Relaxed crystal structures

Y4P3S (I4/mmm), relaxed in r2SCAN:
{"group": "I4/mmm", "cell": {"a": 5.642, "c": 11.281}, "sites": [["Y", "4c", 0, 0.5, 0], ["Y", "4e", 0, 0, 0.2468], ["P", "2a", 0, 0, 0], ["P", "4d", 0, 0.5, 0.25], ["S", "2b", 0, 0, 0.5]]}

Y4Se3S (Cmmm), relaxed in r2SCAN:
{"group": "Cmmm", "cell": {"a": 8.085, "b": 11.422, "c": 4.035}, "sites": [["Y", "4g", 0.2274, 0, 0], ["Y", "4j", 0, 0.237, 0.5], ["Se", "2c", 0.5, 0, 0.5], ["Se", "4e", 0.25, 0.25, 0], ["S", "2d", 0, 0, 0.5]]}

Y4Se3S (R-3m), relaxed in r2SCAN:
{"group": "R-3m", "cell": {"a": 4.03, "c": 39.687}, "sites": [["Y", "6c", 0, 0, 0.1303], ["Y", "6c", 0, 0, 0.3738], ["Se", "3a", 0, 0, 0], ["Se", "6c", 0, 0, 0.2485], ["S", "3b", 0, 0, 0.5]]}
